Relaxed structures from a DFT study of the hcp Ru(0001) / about 7 Å of melt-quenched RuO2 / hcp Ru(0001) junction

They can include metastable forms and reference structures, such as a clean host or a free molecule. Learned potentials proposed many of the starting structures, and made any amorphous part.

The stack (O28Ru134), relaxed in r2SCAN under constraints:
162
Lattice="9.3681 0 0 -4.6841 8.1131 0 0 0 39" pbc="T T F"
Ru 3.123 0 6.5
Ru 7.807 0 6.5
Ru 0.781 1.352 6.5
Ru 5.465 1.352 6.5
Ru -1.561 2.704 6.5
Ru 3.123 2.704 6.5
Ru 0.781 4.057 6.5
Ru 5.465 4.057 6.5
Ru -1.561 5.409 6.5
Ru 3.123 5.409 6.5
Ru -3.903 6.761 6.5
Ru 0.781 6.761 6.5
Ru 0 0 8.631
Ru 4.684 0 8.631
Ru 2.342 1.352 8.631
Ru 7.026 1.352 8.631
Ru 0 2.704 8.631
Ru 4.684 2.704 8.631
Ru -2.342 4.057 8.631
Ru 2.342 4.057 8.631
Ru 0 5.409 8.631
Ru 4.684 5.409 8.631
Ru -2.342 6.761 8.631
Ru 2.342 6.761 8.631
Ru 7.794 0.005 10.75
Ru -1.556 2.707 10.748
Ru 3.118 2.715 10.727
Ru 3.112 5.41 10.748
Ru 0.774 1.365 10.771
Ru 5.469 1.359 10.763
Ru 0.782 4.05 10.772
Ru 5.475 4.062 10.751
Ru -1.556 5.392 10.758
Ru 0.784 6.755 10.767
Ru 5.455 6.757 10.766
Ru -1.559 8.112 10.751
Ru 4.703 0.004 12.884
Ru 9.362 0.004 12.884
Ru 2.337 1.371 12.868
Ru 7.017 1.364 12.927
Ru 4.668 2.712 12.861
Ru 7.019 4.038 12.942
Ru 0.008 5.388 12.92
Ru 4.659 5.396 12.896
Ru -2.332 6.748 12.865
Ru 2.354 6.758 12.924
Ru -0.004 2.702 12.953
Ru 2.332 4.06 12.955
Ru -3.845 6.841 14.927
Ru -1.616 8.09 14.922
Ru 7.781 0.004 15.024
Ru 0.857 1.287 15.012
Ru 5.437 1.317 14.996
Ru 3.084 2.68 14.985
Ru 5.462 4.042 14.993
Ru -1.599 5.375 15.004
Ru 0.803 6.769 14.951
Ru 7.736 2.698 15.059
Ru 0.796 4.074 15.056
Ru 3.026 5.433 15.062
O 4.624 2.674 16.226
O 4.692 5.536 16.195
O -2.945 7.953 16.422
O -2.037 5.359 16.907
O 8.349 0.051 17.019
O 0.77 7.014 16.96
O 0.67 4.138 17.053
Ru 0.083 2.325 17.18
O 7.482 2.564 17.173
Ru 6.525 0.733 17.265
Ru -1.148 7.066 17.318
O 2.689 5.615 17.729
Ru 4.279 6.479 18.047
O 4.29 0.568 18.305
Ru 6.862 4.097 18.425
Ru 0.812 5.618 18.443
O 1.203 1.781 18.563
O -2.356 7.329 18.846
O 5.377 5.232 19.037
O 6.549 0.399 19.099
Ru 2.777 1.203 19.277
O -0.987 4.901 19.273
O 4.019 7.445 19.58
O 6.779 2.779 19.798
O 3.5 2.771 19.937
O 1.483 4.69 19.952
Ru 0.494 7.807 20.005
Ru -2.465 5.909 20.201
O -0.936 6.722 21.153
Ru 2.845 3.834 21.375
Ru 3.823 7.281 21.415
O 1.765 7.074 21.473
O -3.429 7.224 21.516
Ru 7.344 2.855 21.564
O 6.636 4.633 21.642
Ru 0.759 5.272 21.629
O 3.927 5.358 21.591
Ru 2.783 0.407 21.677
O 8.265 1.069 21.733
O 1.803 2.097 21.755
O -0.282 3.558 21.821
O 4.645 1.66 22.364
Ru 8.638 0.556 23.63
Ru 3.988 3.143 23.633
Ru 6.408 4.501 23.609
Ru 4.054 5.756 23.601
Ru -3.018 7.121 23.625
Ru 1.692 7.164 23.617
Ru 6.31 1.72 23.69
Ru 1.669 1.797 23.689
Ru -0.538 3.149 23.748
Ru -0.665 5.923 23.711
Ru 4.098 0.374 23.8
Ru 1.733 4.448 23.752
Ru 7.176 0.402 25.742
Ru 4.832 4.442 25.734
Ru 2.512 5.816 25.73
Ru 4.826 7.171 25.741
Ru 2.485 0.377 25.785
Ru 0.151 1.745 25.787
Ru 4.835 1.76 25.848
Ru 2.51 3.073 25.795
Ru 7.157 3.098 25.76
Ru 0.117 4.478 25.807
Ru -2.232 5.801 25.757
Ru 0.163 7.135 25.79
Ru 4.047 0.393 27.928
Ru 8.729 0.394 27.915
Ru 1.703 1.747 27.942
Ru 6.399 1.752 27.915
Ru -0.638 3.095 27.921
Ru 4.052 3.121 27.93
Ru 1.714 4.457 27.9
Ru 6.395 4.456 27.932
Ru -0.644 5.816 27.926
Ru 4.057 5.811 27.893
Ru -2.986 7.154 27.907
Ru 1.72 7.161 27.915
Ru 2.485 0.397 30.045
Ru 7.169 0.397 30.045
Ru 0.143 1.75 30.045
Ru 4.827 1.75 30.045
Ru 2.485 3.102 30.045
Ru 7.169 3.102 30.045
Ru 0.143 4.454 30.045
Ru 4.827 4.454 30.045
Ru -2.199 5.806 30.045
Ru 2.485 5.806 30.045
Ru 0.143 7.158 30.045
Ru 4.827 7.158 30.045
Ru 4.047 0.397 32.176
Ru 8.731 0.397 32.176
Ru 1.705 1.75 32.176
Ru 6.389 1.75 32.176
Ru -0.637 3.102 32.176
Ru 4.047 3.102 32.176
Ru 1.705 4.454 32.176
Ru 6.389 4.454 32.176
Ru -0.637 5.806 32.176
Ru 4.047 5.806 32.176
Ru -2.98 7.158 32.176
Ru 1.705 7.158 32.176

The stack (O28Ru134), relaxed in r2SCAN under constraints:
162
Lattice="9.3681 0 0 -4.6841 8.1131 0 0 0 39" pbc="T T F"
Ru 3.123 0 6.5
Ru 7.807 0 6.5
Ru 0.781 1.352 6.5
Ru 5.465 1.352 6.5
Ru -1.561 2.704 6.5
Ru 3.123 2.704 6.5
Ru 0.781 4.057 6.5
Ru 5.465 4.057 6.5
Ru -1.561 5.409 6.5
Ru 3.123 5.409 6.5
Ru -3.903 6.761 6.5
Ru 0.781 6.761 6.5
Ru 0 0 8.631
Ru 4.684 0 8.631
Ru 2.342 1.352 8.631
Ru 7.026 1.352 8.631
Ru 0 2.704 8.631
Ru 4.684 2.704 8.631
Ru -2.342 4.057 8.631
Ru 2.342 4.057 8.631
Ru 0 5.409 8.631
Ru 4.684 5.409 8.631
Ru -2.342 6.761 8.631
Ru 2.342 6.761 8.631
Ru 7.804 2.704 10.747
Ru 0.787 4.061 10.742
Ru 5.446 6.748 10.742
Ru -1.571 8.105 10.745
Ru 0.778 1.343 10.764
Ru 5.457 1.352 10.76
Ru 3.111 2.706 10.758
Ru 5.452 4.066 10.751
Ru -1.57 5.414 10.756
Ru 3.12 5.409 10.754
Ru 0.786 6.761 10.781
Ru 3.111 8.1 10.784
Ru 7.021 1.329 12.89
Ru 2.348 1.363 12.889
Ru 0.014 2.694 12.866
Ru 4.665 2.734 12.875
Ru 2.358 4.073 12.934
Ru 7.008 4.082 12.874
Ru -0.004 5.421 12.89
Ru -2.372 6.763 12.894
Ru -0.001 8.103 12.906
Ru 4.679 8.104 12.913
Ru 4.663 5.417 12.964
Ru 2.346 6.754 12.98
Ru -1.525 2.679 14.892
Ru 0.767 4.029 14.922
Ru -1.549 5.466 14.922
Ru 0.68 1.339 14.974
Ru 5.502 1.27 14.983
Ru 3.056 2.733 15.013
Ru 5.472 4.107 14.993
Ru -1.557 7.996 14.956
Ru 7.797 0.071 15.058
Ru 0.735 6.786 15.065
Ru 5.429 6.76 15.058
Ru 3.072 5.394 15.151
O 4.693 2.695 16.152
O -2.184 4.052 16.183
O 2.345 1.15 16.3
O -0.49 1.07 16.661
O 0.563 3.542 16.938
O 0.101 6.56 17.021
Ru 5.94 0.173 17.231
O 2.556 4.97 17.179
O -3.664 7.032 17.249
Ru -1.259 2.832 17.547
Ru 2.33 2.656 17.738
Ru -1.758 7.706 17.696
Ru 4.095 5.972 17.821
O 6.426 1.969 17.911
O 5.276 4.542 17.927
O 4.404 0.751 18.148
Ru 4.626 2.838 18.188
Ru 0.757 5.089 18.196
O 2.844 7.607 18.175
Ru 0.004 0.264 18.435
O -1.063 4.483 18.618
O 1.897 0.932 18.777
O -0.566 1.959 19.141
O 1.693 3.64 19.22
O -1.729 6.761 19.434
O 0.842 6.512 19.61
O 3.366 5.706 19.754
O 4.402 3.134 20.105
Ru 2.449 7.421 20.189
Ru -0.546 5.264 20.336
O 6.223 1.104 20.512
O 4.272 8.084 20.468
Ru 2.739 4.084 20.725
Ru -1.823 8.078 20.782
Ru 8.04 1.73 21.051
Ru 4.486 1.625 21.232
O -1.58 3.641 21.299
O 0.933 4.59 21.449
O -0.833 6.595 21.804
O 2.235 7.209 22.088
O 1.511 0.457 22.154
O 3.83 4.696 22.3
Ru -1.695 3.262 23.271
Ru 7.638 0.497 23.435
Ru 0.659 1.911 23.374
Ru 3.025 3.21 23.389
Ru 0.63 7.295 23.383
Ru 3.06 0.596 23.483
Ru 5.363 1.879 23.494
Ru 0.685 4.548 23.451
Ru 5.459 4.625 23.479
Ru -1.676 5.913 23.517
Ru 3.009 6.043 23.541
Ru -3.984 7.289 23.51
Ru -0.872 1.903 25.515
Ru 3.815 1.904 25.538
Ru 1.461 3.215 25.491
Ru 6.171 3.256 25.535
Ru -0.882 4.575 25.529
Ru 1.437 5.943 25.549
Ru 6.152 0.523 25.568
Ru 1.443 0.563 25.579
Ru 3.832 4.582 25.596
Ru -3.232 5.933 25.565
Ru -0.898 7.307 25.558
Ru 3.814 7.315 25.576
Ru 3.025 0.55 27.688
Ru 7.708 0.555 27.695
Ru 0.68 1.907 27.693
Ru 5.368 1.898 27.701
Ru -1.654 3.242 27.667
Ru 3.015 3.248 27.699
Ru 0.685 4.584 27.695
Ru 5.373 4.597 27.701
Ru -1.657 5.939 27.696
Ru 3.022 5.951 27.681
Ru -3.992 7.31 27.725
Ru 0.674 7.3 27.675
Ru 1.46 0.541 29.819
Ru 6.145 0.541 29.819
Ru -0.882 1.893 29.819
Ru 3.803 1.893 29.819
Ru 1.46 3.245 29.819
Ru 6.145 3.245 29.819
Ru -0.882 4.597 29.819
Ru 3.802 4.597 29.819
Ru -3.224 5.95 29.819
Ru 1.46 5.95 29.819
Ru -0.882 7.302 29.819
Ru 3.802 7.302 29.819
Ru 3.022 0.541 31.95
Ru 7.706 0.541 31.95
Ru 0.68 1.893 31.95
Ru 5.364 1.893 31.95
Ru -1.662 3.245 31.95
Ru 3.022 3.245 31.95
Ru 0.68 4.597 31.95
Ru 5.364 4.597 31.95
Ru -1.662 5.95 31.95
Ru 3.022 5.95 31.95
Ru -4.004 7.302 31.95
Ru 0.68 7.302 31.95

The stack (O28Ru134), relaxed in r2SCAN under constraints:
162
Lattice="9.3681 0 0 -4.6841 8.1131 0 0 0 39" pbc="T T F"
Ru 3.123 0 6.5
Ru 7.807 0 6.5
Ru 0.781 1.352 6.5
Ru 5.465 1.352 6.5
Ru -1.561 2.704 6.5
Ru 3.123 2.704 6.5
Ru 0.781 4.057 6.5
Ru 5.465 4.057 6.5
Ru -1.561 5.409 6.5
Ru 3.123 5.409 6.5
Ru -3.903 6.761 6.5
Ru 0.781 6.761 6.5
Ru 0 0 8.631
Ru 4.684 0 8.631
Ru 2.342 1.352 8.631
Ru 7.026 1.352 8.631
Ru 0 2.704 8.631
Ru 4.684 2.704 8.631
Ru -2.342 4.057 8.631
Ru 2.342 4.057 8.631
Ru 0 5.409 8.631
Ru 4.684 5.409 8.631
Ru -2.342 6.761 8.631
Ru 2.342 6.761 8.631
Ru 5.458 1.353 10.746
Ru -1.561 2.703 10.746
Ru 3.115 2.716 10.727
Ru 0.794 4.059 10.749
Ru 5.459 4.065 10.735
Ru -1.556 5.406 10.728
Ru 5.457 6.754 10.738
Ru 0.766 1.354 10.759
Ru 3.116 5.406 10.767
Ru 0.785 6.744 10.784
Ru -1.561 8.101 10.781
Ru 3.106 8.101 10.769
Ru 2.343 1.362 12.843
Ru 7.008 4.041 12.834
Ru 0.002 0.008 12.881
Ru 7.032 1.353 12.909
Ru -0.011 2.718 12.902
Ru 4.682 2.724 12.862
Ru 2.331 4.081 12.949
Ru 0.017 5.4 12.927
Ru 4.668 5.412 12.921
Ru -2.333 6.755 12.891
Ru 0.025 8.097 12.906
Ru 2.344 6.726 12.963
Ru 3.163 2.643 14.896
Ru 7.791 0.082 15.026
Ru 0.717 1.297 14.959
Ru 5.434 1.392 15.007
Ru -1.524 2.64 14.993
Ru 5.475 4.003 14.961
Ru -1.521 5.403 14.96
Ru -3.862 6.879 14.969
Ru 3.086 0.009 15.088
Ru 0.842 4.021 15.115
Ru 0.742 6.689 15.135
Ru 3.076 5.345 15.164
O 7.025 3.991 16.227
O 4.844 5.494 16.209
O 6.247 0.143 16.35
O -0.99 6.639 16.435
O 1.602 0.185 16.479
O 3.823 1.485 16.456
O 0.63 3.093 16.919
Ru -0.579 1.482 17.236
O 2.752 4.994 17.213
Ru 0.915 4.824 17.75
O 3.618 7.754 17.859
Ru 6.892 3.198 18.044
Ru 4.396 5.734 18.141
Ru 3.122 0.824 18.167
Ru 6.555 0.476 18.295
O 0.968 6.763 18.311
Ru -1.046 6.585 18.455
O 5.19 3.984 18.585
O -0.981 4.389 18.656
O -3.081 6.545 18.827
Ru 1.029 0.443 19.203
O 4.676 1.323 19.213
O -0.236 1.815 19.17
O 3.428 5.851 19.818
O 6.89 2.739 19.981
O 1.151 4.054 20.036
Ru 1.505 6.106 20.144
Ru -0.634 3.262 20.349
O -0.389 6.693 20.345
O 1.847 8.074 20.29
Ru 5.122 6.457 20.473
Ru 5.106 2.894 20.638
Ru 1.781 2.364 20.851
Ru 4.784 0.493 21.113
O 3.344 3.318 21.333
O 2.881 0.828 21.398
O 5.521 4.545 21.48
O -2.805 6.79 21.727
O -0.736 1.938 21.979
O -0.841 4.487 22.088
O 1.606 5.902 22.077
O 4.007 7.131 22.135
Ru 5.481 1.812 23.214
Ru -1.638 5.948 23.246
Ru 3.129 0.5 23.341
Ru 7.821 0.534 23.295
Ru 0.832 1.862 23.287
Ru 3.147 3.22 23.348
Ru 0.787 7.327 23.327
Ru -1.595 3.133 23.377
Ru 5.459 4.495 23.422
Ru 0.798 4.556 23.354
Ru 3.121 5.853 23.408
Ru -3.793 7.228 23.393
Ru 1.558 0.489 25.438
Ru 6.267 0.475 25.405
Ru 3.924 1.827 25.399
Ru 1.552 3.179 25.413
Ru -0.782 4.53 25.44
Ru -0.765 7.215 25.413
Ru -0.797 1.813 25.473
Ru 6.256 3.177 25.47
Ru 3.899 4.531 25.456
Ru -3.098 5.884 25.457
Ru 1.563 5.869 25.513
Ru 3.887 7.25 25.46
Ru 3.133 0.473 27.558
Ru 7.816 0.48 27.607
Ru 0.793 1.834 27.598
Ru 5.468 1.819 27.568
Ru -1.553 3.177 27.588
Ru 3.126 3.17 27.59
Ru 0.783 4.529 27.6
Ru 5.469 4.527 27.609
Ru -1.559 5.885 27.589
Ru 3.133 5.887 27.59
Ru -3.897 7.231 27.587
Ru 0.784 7.248 27.605
Ru 1.566 0.475 29.715
Ru 6.25 0.475 29.715
Ru -0.776 1.827 29.715
Ru 3.908 1.827 29.715
Ru 1.566 3.179 29.715
Ru 6.25 3.179 29.715
Ru -0.776 4.532 29.715
Ru 3.908 4.532 29.715
Ru -3.118 5.884 29.715
Ru 1.566 5.884 29.715
Ru -0.776 7.236 29.715
Ru 3.908 7.236 29.715
Ru 3.127 0.475 31.846
Ru 7.811 0.475 31.846
Ru 0.785 1.827 31.846
Ru 5.469 1.827 31.846
Ru -1.557 3.179 31.846
Ru 3.127 3.179 31.846
Ru 0.785 4.532 31.846
Ru 5.469 4.532 31.846
Ru -1.557 5.884 31.846
Ru 3.127 5.884 31.846
Ru -3.899 7.236 31.846
Ru 0.785 7.236 31.846

The stack (O28Ru134, net moment 1 μB), relaxed in r2SCAN under constraints:
162
Lattice="9.3681 0 0 -4.6841 8.1131 0 0 0 39" pbc="T T F"
Ru 3.123 0 6.5
Ru 7.807 0 6.5
Ru 0.781 1.352 6.5
Ru 5.465 1.352 6.5
Ru -1.561 2.704 6.5
Ru 3.123 2.704 6.5
Ru 0.781 4.057 6.5
Ru 5.465 4.057 6.5
Ru -1.561 5.409 6.5
Ru 3.123 5.409 6.5
Ru -3.903 6.761 6.5
Ru 0.781 6.761 6.5
Ru 0 0 8.631
Ru 4.684 0 8.631
Ru 2.342 1.352 8.631
Ru 7.026 1.352 8.631
Ru 0 2.704 8.631
Ru 4.684 2.704 8.631
Ru -2.342 4.057 8.631
Ru 2.342 4.057 8.631
Ru 0 5.409 8.631
Ru 4.684 5.409 8.631
Ru -2.342 6.761 8.631
Ru 2.342 6.761 8.631
Ru 7.804 2.704 10.747
Ru 0.787 4.061 10.742
Ru 5.447 6.748 10.742
Ru -1.571 8.105 10.745
Ru 0.778 1.343 10.764
Ru 5.457 1.352 10.76
Ru 3.111 2.706 10.757
Ru 5.452 4.066 10.751
Ru -1.57 5.414 10.756
Ru 3.12 5.409 10.754
Ru 0.786 6.76 10.781
Ru 3.111 8.1 10.784
Ru 7.022 1.328 12.889
Ru 2.347 1.363 12.889
Ru 0.015 2.694 12.866
Ru 4.665 2.734 12.876
Ru 2.358 4.072 12.933
Ru 7.008 4.082 12.874
Ru -0.003 5.42 12.889
Ru -2.371 6.763 12.894
Ru -0.001 8.102 12.906
Ru 4.679 8.104 12.913
Ru 4.663 5.417 12.965
Ru 2.346 6.754 12.98
Ru -1.524 2.679 14.892
Ru 0.768 4.029 14.922
Ru -1.548 5.466 14.922
Ru 0.681 1.339 14.974
Ru 5.504 1.268 14.98
Ru 3.055 2.731 15.011
Ru 5.473 4.109 14.996
Ru -1.557 7.996 14.956
Ru 7.798 0.071 15.058
Ru 3.071 5.393 15.148
Ru 0.735 6.785 15.066
Ru 5.43 6.76 15.058
O 4.692 2.689 16.147
O -2.182 4.052 16.184
O 2.347 1.148 16.302
O -0.49 1.073 16.662
O 0.567 3.543 16.939
O 0.102 6.559 17.023
Ru 5.941 0.171 17.229
O 2.557 4.977 17.179
O -3.664 7.038 17.249
Ru -1.257 2.835 17.547
Ru 2.332 2.652 17.742
Ru -1.756 7.704 17.699
Ru 4.094 5.983 17.821
O 6.426 1.969 17.907
O 5.264 4.545 17.908
O 4.408 0.745 18.156
Ru 4.624 2.833 18.179
Ru 0.761 5.089 18.198
O 2.843 7.614 18.179
Ru 0.004 0.269 18.437
O -1.06 4.484 18.619
O 1.898 0.93 18.781
O -0.565 1.964 19.145
O 1.697 3.639 19.223
O -1.73 6.761 19.437
O 0.843 6.512 19.611
O 3.365 5.711 19.753
O 4.422 3.159 20.096
Ru 2.446 7.424 20.191
Ru -0.545 5.267 20.338
O 6.218 1.107 20.52
O 4.271 8.086 20.47
Ru 2.745 4.082 20.731
Ru -1.818 8.085 20.781
Ru 8.044 1.734 21.055
Ru 4.48 1.651 21.226
O -1.584 3.648 21.301
O 0.936 4.589 21.452
O -0.827 6.601 21.805
O 2.236 7.211 22.091
O 1.515 0.458 22.155
O 3.832 4.699 22.304
Ru -1.694 3.264 23.27
Ru 7.638 0.499 23.436
Ru 0.657 1.912 23.373
Ru 3.023 3.211 23.39
Ru 0.633 7.294 23.388
Ru 3.062 0.596 23.482
Ru 5.362 1.88 23.494
Ru 0.686 4.55 23.454
Ru 5.461 4.625 23.48
Ru -1.675 5.915 23.517
Ru 3.01 6.045 23.542
Ru -3.983 7.29 23.51
Ru -0.872 1.904 25.516
Ru 3.815 1.904 25.536
Ru 1.461 3.215 25.491
Ru 6.171 3.256 25.535
Ru -0.882 4.576 25.53
Ru 1.438 5.944 25.55
Ru 6.153 0.524 25.569
Ru 1.443 0.563 25.579
Ru 3.833 4.582 25.596
Ru -3.232 5.933 25.565
Ru -0.899 7.308 25.559
Ru 3.814 7.316 25.576
Ru 3.025 0.55 27.688
Ru 7.708 0.555 27.695
Ru 0.68 1.907 27.693
Ru 5.368 1.899 27.701
Ru -1.654 3.242 27.667
Ru 3.015 3.248 27.698
Ru 0.685 4.585 27.696
Ru 5.373 4.598 27.701
Ru -1.657 5.939 27.696
Ru 3.022 5.951 27.681
Ru -3.992 7.311 27.726
Ru 0.674 7.301 27.675
Ru 1.46 0.541 29.819
Ru 6.145 0.541 29.819
Ru -0.882 1.893 29.819
Ru 3.803 1.893 29.819
Ru 1.46 3.245 29.819
Ru 6.145 3.245 29.819
Ru -0.882 4.597 29.819
Ru 3.802 4.597 29.819
Ru -3.224 5.95 29.819
Ru 1.46 5.95 29.819
Ru -0.882 7.302 29.819
Ru 3.802 7.302 29.819
Ru 3.022 0.541 31.95
Ru 7.706 0.541 31.95
Ru 0.68 1.893 31.95
Ru 5.364 1.893 31.95
Ru -1.662 3.245 31.95
Ru 3.022 3.245 31.95
Ru 0.68 4.597 31.95
Ru 5.364 4.597 31.95
Ru -1.662 5.95 31.95
Ru 3.022 5.95 31.95
Ru -4.004 7.302 31.95
Ru 0.68 7.302 31.95

The stack (O28Ru134, net moment 0.1 μB), relaxed in r2SCAN under constraints:
162
Lattice="9.3681 0 0 -4.6841 8.1131 0 0 0 39" pbc="T T F"
Ru 3.123 0 6.5
Ru 7.807 0 6.5
Ru 0.781 1.352 6.5
Ru 5.465 1.352 6.5
Ru -1.561 2.704 6.5
Ru 3.123 2.704 6.5
Ru 0.781 4.057 6.5
Ru 5.465 4.057 6.5
Ru -1.561 5.409 6.5
Ru 3.123 5.409 6.5
Ru -3.903 6.761 6.5
Ru 0.781 6.761 6.5
Ru 0 0 8.631
Ru 4.684 0 8.631
Ru 2.342 1.352 8.631
Ru 7.026 1.352 8.631
Ru 0 2.704 8.631
Ru 4.684 2.704 8.631
Ru -2.342 4.057 8.631
Ru 2.342 4.057 8.631
Ru 0 5.409 8.631
Ru 4.684 5.409 8.631
Ru -2.342 6.761 8.631
Ru 2.342 6.761 8.631
Ru 7.794 0.006 10.749
Ru -1.555 2.708 10.747
Ru 3.119 2.716 10.725
Ru 3.113 5.411 10.746
Ru 0.774 1.366 10.77
Ru 5.47 1.359 10.762
Ru 0.782 4.051 10.771
Ru 5.476 4.062 10.75
Ru -1.555 5.392 10.758
Ru 0.785 6.755 10.767
Ru 5.455 6.757 10.765
Ru -1.558 8.112 10.751
Ru 4.705 0.005 12.884
Ru 9.363 0.005 12.883
Ru 2.339 1.372 12.866
Ru 7.019 1.366 12.926
Ru 4.67 2.713 12.86
Ru 7.021 4.04 12.943
Ru 0.009 5.389 12.923
Ru 4.66 5.398 12.896
Ru -2.331 6.749 12.864
Ru 2.354 6.761 12.922
Ru -0.002 2.703 12.953
Ru 2.332 4.06 12.952
Ru -3.845 6.843 14.927
Ru -1.613 8.092 14.921
Ru 7.779 0.009 15.029
Ru 0.858 1.291 15.008
Ru 5.438 1.319 14.994
Ru 3.084 2.682 14.984
Ru 5.462 4.045 14.993
Ru -1.598 5.378 15.008
Ru 3.039 5.435 15.042
Ru 0.805 6.77 14.952
Ru 7.738 2.702 15.058
Ru 0.802 4.077 15.057
O 4.625 2.674 16.226
O 4.691 5.538 16.2
O -2.938 7.952 16.425
O -2.037 5.356 16.91
O 8.354 0.084 17.014
O 0.778 7.006 16.964
O 0.693 4.135 17.062
Ru 0.086 2.327 17.169
O 7.477 2.565 17.176
Ru 6.523 0.734 17.262
Ru -1.145 7.062 17.317
O 2.712 5.653 17.8
Ru 4.314 6.496 18.063
O 4.289 0.559 18.32
Ru 6.858 4.094 18.42
Ru 0.807 5.625 18.464
O 1.147 1.764 18.598
O -2.381 7.315 18.834
O 6.563 0.394 19.101
O 5.349 5.189 19.067
Ru 2.744 1.198 19.259
O -0.99 4.892 19.274
O 4.06 7.474 19.581
O 6.745 2.782 19.801
O 3.469 2.758 19.926
O 1.461 4.66 19.956
Ru 0.507 7.779 19.997
Ru -2.47 5.9 20.198
O -0.94 6.731 21.141
Ru 2.839 3.821 21.38
Ru 3.831 7.273 21.428
Ru 7.356 2.845 21.544
O 1.774 7.066 21.468
O -3.433 7.21 21.522
O 6.649 4.625 21.649
Ru 0.758 5.273 21.633
O 3.924 5.349 21.59
Ru 2.764 0.407 21.675
O 8.269 1.067 21.724
O 1.791 2.101 21.762
O -0.281 3.558 21.827
O 4.646 1.658 22.366
Ru 8.634 0.555 23.626
Ru 3.986 3.14 23.635
Ru 6.408 4.501 23.618
Ru 4.052 5.749 23.601
Ru -3.015 7.118 23.627
Ru 1.692 7.16 23.617
Ru 6.309 1.722 23.683
Ru 1.665 1.795 23.693
Ru -0.666 5.917 23.714
Ru 4.092 0.37 23.795
Ru -0.543 3.149 23.752
Ru 1.73 4.446 23.756
Ru 7.175 0.403 25.739
Ru 4.829 4.441 25.738
Ru 2.512 5.816 25.732
Ru 4.824 7.17 25.741
Ru 2.485 0.376 25.787
Ru 0.148 1.743 25.787
Ru 4.833 1.757 25.846
Ru 2.509 3.072 25.797
Ru 7.153 3.098 25.76
Ru 0.116 4.477 25.812
Ru -2.233 5.802 25.761
Ru 0.162 7.136 25.788
Ru 4.047 0.393 27.929
Ru 8.728 0.393 27.915
Ru 1.702 1.746 27.943
Ru 6.398 1.751 27.915
Ru -0.639 3.093 27.92
Ru 4.052 3.12 27.93
Ru 1.713 4.457 27.902
Ru 6.394 4.455 27.933
Ru -0.644 5.816 27.926
Ru 4.056 5.811 27.894
Ru -2.987 7.154 27.908
Ru 1.719 7.16 27.915
Ru 2.485 0.397 30.045
Ru 7.169 0.397 30.045
Ru 0.143 1.75 30.045
Ru 4.827 1.75 30.045
Ru 2.485 3.102 30.045
Ru 7.169 3.102 30.045
Ru 0.143 4.454 30.045
Ru 4.827 4.454 30.045
Ru -2.199 5.806 30.045
Ru 2.485 5.806 30.045
Ru 0.143 7.158 30.045
Ru 4.827 7.158 30.045
Ru 4.047 0.397 32.176
Ru 8.731 0.397 32.176
Ru 1.705 1.75 32.176
Ru 6.389 1.75 32.176
Ru -0.637 3.102 32.176
Ru 4.047 3.102 32.176
Ru 1.705 4.454 32.176
Ru 6.389 4.454 32.176
Ru -0.637 5.806 32.176
Ru 4.047 5.806 32.176
Ru -2.98 7.158 32.176
Ru 1.705 7.158 32.176
